Relaxed crystal structures

Sc4FeRh3 (Im-3m), relaxed in r2SCAN:
{"group": "Im-3m", "cell": {"a": 6.423}, "sites": [["Fe", "2a", 0, 0, 0], ["Rh", "6b", 0, 0.5, 0.5], ["Sc", "8c", 0.25, 0.25, 0.25]]}

Sc8MnRh7 (Pm-3m), relaxed in r2SCAN:
{"group": "Pm-3m", "cell": {"a": 6.46}, "sites": [["Mn", "1a", 0, 0, 0], ["Rh", "1b", 0.5, 0.5, 0.5], ["Rh", "3c", 0, 0.5, 0.5], ["Rh", "3d", 0.5, 0, 0], ["Sc", "8g", 0.2535, 0.2535, 0.2535]]}

Sc3Rh4TiTe4 (P-43m), relaxed in r2SCAN:
{"group": "P-43m", "cell": {"a": 6.252}, "sites": [["Ti", "1a", 0, 0, 0], ["Sc", "3c", 0, 0.5, 0.5], ["Te", "1b", 0.5, 0.5, 0.5], ["Te", "3d", 0.5, 0, 0], ["Rh", "4e", 0.2471, 0.2471, 0.2471]]}

ScVRh2 (Fm-3m), relaxed in r2SCAN:
{"group": "Fm-3m", "cell": {"a": 6.254}, "sites": [["Sc", "4a", 0, 0, 0], ["V", "4b", 0.5, 0.5, 0.5], ["Rh", "8c", 0.25, 0.25, 0.25]]}

Sc4MnRh6Si6 (Im-3m), relaxed in r2SCAN:
{"group": "Im-3m", "cell": {"a": 8.063}, "sites": [["Mn", "2a", 0, 0, 0], ["Sc", "8c", 0.25, 0.25, 0.25], ["Rh", "12d", 0.25, 0, 0.5], ["Si", "12e", 0.3285, 0, 0]]}

Sc4MnRh6Si6 (Im-3m), no spin, relaxed in r2SCAN:
{"group": "Im-3m", "cell": {"a": 7.968}, "sites": [["Mn", "2a", 0, 0, 0], ["Sc", "8c", 0.25, 0.25, 0.25], ["Rh", "12d", 0.25, 0, 0.5], ["Si", "12e", 0.3159, 0, 0]]}

Sc2TiMnRh2 (P-3m1), relaxed in r2SCAN:
{"group": "P-3m1", "cell": {"a": 4.582, "c": 5.426}, "sites": [["Mn", "1a", 0, 0, 0], ["Ti", "1b", 0, 0, 0.5], ["Rh", "2d", "1/3", "2/3", 0.6724], ["Sc", "2d", "1/3", "2/3", 0.1806]]}

Sc2TiMnRh2 (P-3m1), relaxed in PBEsol:
{"group": "P-3m1", "cell": {"a": 4.427, "c": 5.313}, "sites": [["Mn", "1a", 0, 0, 0], ["Ti", "1b", 0, 0, 0.5], ["Rh", "2d", "1/3", "2/3", 0.6592], ["Sc", "2d", "1/3", "2/3", 0.1612]]}

ScFeRh2Al2 (P4/mmm), relaxed in r2SCAN:
{"group": "P4/mmm", "cell": {"a": 3.084, "c": 8.918}, "sites": [["Fe", "1a", 0, 0, 0], ["Al", "2h", 0.5, 0.5, 0.1546], ["Rh", "2g", 0, 0, 0.3135], ["Sc", "1d", 0.5, 0.5, 0.5]]}

Sc2MgFeRh2 (P-3m1), relaxed in PBEsol:
{"group": "P-3m1", "cell": {"a": 4.423, "c": 5.43}, "sites": [["Fe", "1a", 0, 0, 0], ["Mg", "1b", 0, 0, 0.5], ["Rh", "2d", "1/3", "2/3", 0.679], ["Sc", "2d", "1/3", "2/3", 0.1753]]}

Sc2MgFeRh2 (P-3m1), relaxed in r2SCAN:
{"group": "P-3m1", "cell": {"a": 4.495, "c": 5.534}, "sites": [["Fe", "1a", 0, 0, 0], ["Mg", "1b", 0, 0, 0.5], ["Rh", "2d", "1/3", "2/3", 0.6817], ["Sc", "2d", "1/3", "2/3", 0.1821]]}
